Relaxed surfaces of Y2NiRh (Fm-3m)

Miller indices refer to the conventional cell with roughly a = 6.7 Å. A slab's termination, or an adsorbate's site, needn't be the most stable one. Unless it was free, the lattice is the bulk crystal's, which may come from another functional.

A (110) slab (7 Ni, 7 Rh and 14 Y atoms), relaxed in PBEsol:
28
Lattice="4.7568 0 0 0 6.7272 0 0 0 29.5705" pbc="T T F"
Y 2.378 1.685 7.603
Y 2.378 5.042 7.603
Ni 0 0 7.948
Rh 0 3.364 7.91
Rh 2.378 0 9.924
Ni 2.378 3.364 9.889
Y 0 1.685 10.054
Y 0 5.042 10.054
Y 2.378 1.679 12.39
Y 2.378 5.048 12.39
Ni 0 0 12.463
Rh 0 3.364 12.458
Rh 2.378 0 14.785
Y 0 1.679 14.785
Ni 2.378 3.364 14.785
Y 0 5.048 14.785
Ni 0 0 17.107
Rh 0 3.364 17.112
Y 2.378 1.679 17.18
Y 2.378 5.048 17.18
Y 0 1.685 19.516
Y 0 5.042 19.516
Rh 2.378 0 19.646
Ni 2.378 3.364 19.682
Ni 0 0 21.623
Rh 0 3.364 21.661
Y 2.378 1.685 21.967
Y 2.378 5.042 21.967

A (111) slab (8 Ni, 8 Rh and 16 Y atoms), relaxed in PBEsol:
32
Lattice="4.7568 0 0 0 8.2391 0 0 0 30.8357" pbc="T T F"
Ni 0 8.232 8.243
Y 0 2.698 8.576
Y 2.378 6.902 8.562
Rh 2.378 1.376 9.597
Rh 0 5.503 9.647
Y 2.378 4.124 10.534
Y 0 0.005 10.689
Ni 0 2.79 11.386
Ni 2.378 6.832 11.464
Y 2.378 1.401 12.495
Y 0 5.476 12.488
Rh 2.378 4.118 13.474
Rh 0 0.011 13.557
Y 0 2.758 14.44
Y 2.378 6.858 14.428
Ni 2.378 1.371 15.396
Ni 0 5.495 15.44
Y 0 0.008 16.407
Y 2.378 4.108 16.396
Rh 2.378 6.855 17.279
Rh 0 2.748 17.362
Y 2.378 1.39 18.347
Y 0 5.465 18.341
Ni 0 0.034 19.372
Ni 2.378 4.076 19.449
Y 2.378 6.861 20.147
Y 0 2.742 20.302
Rh 2.378 1.363 21.189
Rh 0 5.49 21.238
Y 2.378 4.168 22.26
Y 0 8.203 22.274
Ni 2.378 6.873 22.592

A (331) slab (14 Ni, 14 Rh and 28 Y atoms), relaxed in PBEsol:
56
Lattice="9.5136 0 0 2.3784 10.3672 0 0 0 26.1032" pbc="T T F"
Y 4.812 8.919 8.107
Y 9.459 8.922 8.101
Ni 2.379 9.997 8.187
Y 4.726 5.535 8.712
Y 9.551 5.543 8.711
Rh 2.382 7.311 8.665
Rh 7.138 7.254 8.68
Y 4.749 2.141 9.448
Y 9.518 2.136 9.398
Ni 7.112 3.876 9.445
Ni 2.397 3.896 9.453
Rh 2.362 0.535 10.06
Rh 7.151 0.535 10.055
Y 7.137 9.317 10.468
Ni 4.778 7.649 10.606
Ni 9.494 7.642 10.602
Y 2.376 9.276 10.563
Y 2.381 6.002 11.102
Y 7.135 5.996 11.092
Rh 4.757 4.315 11.339
Rh 9.515 4.342 11.347
Y 2.371 2.738 11.89
Y 7.142 2.728 11.876
Ni 4.752 1.18 12.173
Ni 9.517 1.202 12.211
Y 4.763 9.863 12.754
Y 9.507 9.862 12.754
Rh 7.132 8.207 12.994
Rh 2.382 8.162 13.11
Y 4.751 6.507 13.349
Y 9.521 6.508 13.349
Ni 2.383 4.822 13.93
Ni 7.132 4.8 13.892
Y 4.764 3.264 14.213
Y 9.507 3.274 14.227
Rh 2.378 1.687 14.764
Rh 7.133 1.66 14.756
Y 4.754 0 15.001
Y 9.514 0.006 15.011
Y 7.137 7.093 15.54
Ni 4.735 8.72 15.497
Ni 9.534 8.728 15.501
Y 2.377 7.053 15.635
Rh 4.773 5.467 16.043
Rh 9.498 5.467 16.049
Ni 4.738 2.106 16.651
Ni 9.537 2.127 16.659
Y 2.386 3.861 16.656
Y 7.131 3.866 16.705
Y 2.41 0.467 17.391
Y 7.098 0.459 17.392
Rh 2.375 9.115 17.423
Rh 7.132 9.058 17.439
Ni 7.134 6.373 17.916
Y 4.702 7.45 17.997
Y 9.568 7.448 18.002

A (211) slab (8 Ni, 8 Rh and 16 Y atoms), relaxed in PBEsol:
32
Lattice="4.7568 0 0 0 11.6518 0 0 0 24.9122" pbc="T T F"
Y 0 2.695 7.654
Y 0 8.478 7.711
Rh 0 5.578 7.981
Ni 0 11.449 8.034
Y 2.378 4.95 8.914
Y 2.378 10.753 8.912
Rh 2.378 2.013 9.098
Ni 2.378 7.906 9.168
Ni 0 3.779 10.231
Rh 0 9.619 10.286
Y 0 0.929 10.458
Y 0 6.733 10.488
Y 2.378 2.971 11.712
Y 2.378 8.791 11.745
Ni 2.378 11.641 11.737
Rh 2.378 5.835 11.786
Rh 0 1.933 13.127
Y 0 4.797 13.2
Ni 0 7.779 13.176
Y 0 10.629 13.167
Y 2.378 1.035 14.424
Y 2.378 6.839 14.454
Rh 2.378 9.801 14.626
Ni 2.378 3.989 14.681
Ni 0 11.514 15.744
Rh 0 5.755 15.814
Y 0 2.818 15.998
Y 0 8.667 16
Rh 2.378 2.19 16.931
Ni 2.378 7.971 16.878
Y 2.378 10.942 17.201
Y 2.378 5.073 17.258

A (211) slab (16 Ni, 16 Rh and 32 Y atoms), relaxed in PBEsol:
64
Lattice="9.5136 0 0 0 11.6518 0 0 0 26.2854" pbc="T T F"
Y 0 2.471 7.727
Y 0 8.268 7.755
Rh 0 5.347 8.185
Ni 0 11.204 8.207
Y 2.477 10.531 8.935
Y 7.037 10.531 8.935
Y 2.493 4.715 8.95
Y 7.021 4.715 8.95
Rh 2.128 1.8 9.262
Rh 7.385 1.8 9.262
Ni 2.103 7.638 9.311
Ni 7.41 7.638 9.311
Y 4.757 1.262 10.133
Y 4.757 7.07 10.162
Ni 0 3.667 10.27
Rh 0 9.491 10.286
Rh 4.757 9.932 10.495
Y 0 0.764 10.604
Ni 4.757 4.149 10.559
Y 0 6.568 10.605
Ni 2.535 11.645 11.614
Ni 6.978 11.645 11.614
Rh 2.505 5.83 11.681
Rh 7.009 5.83 11.681
Y 2.344 2.939 11.804
Y 7.17 2.939 11.804
Y 2.361 8.763 11.796
Y 7.153 8.763 11.796
Rh 4.757 1.981 12.995
Ni 4.757 7.797 12.996
Y 4.757 10.792 13.048
Y 4.757 4.966 13.078
Y 0 4.744 13.238
Y 0 10.569 13.207
Rh 0 1.903 13.29
Ni 0 7.739 13.289
Y 2.413 0.945 14.482
Y 7.1 0.945 14.482
Y 2.396 6.773 14.489
Y 7.118 6.773 14.489
Rh 2.252 9.705 14.605
Rh 7.261 9.705 14.605
Ni 2.222 3.891 14.672
Ni 7.292 3.891 14.672
Y 4.757 3.12 15.681
Y 4.757 8.967 15.68
Ni 0 11.387 15.726
Rh 0 5.604 15.791
Ni 4.757 0.217 16.016
Rh 4.757 6.045 16
Y 0 8.466 16.123
Y 0 2.622 16.152
Rh 2.629 2.084 17.023
Rh 6.885 2.084 17.023
Ni 2.654 7.898 16.974
Ni 6.86 7.898 16.974
Y 2.264 10.821 17.335
Y 7.25 10.821 17.335
Y 2.28 5.005 17.351
Y 7.234 5.005 17.351
Ni 4.757 4.332 18.078
Rh 4.757 10.189 18.1
Y 4.757 7.268 18.53
Y 4.757 1.413 18.558
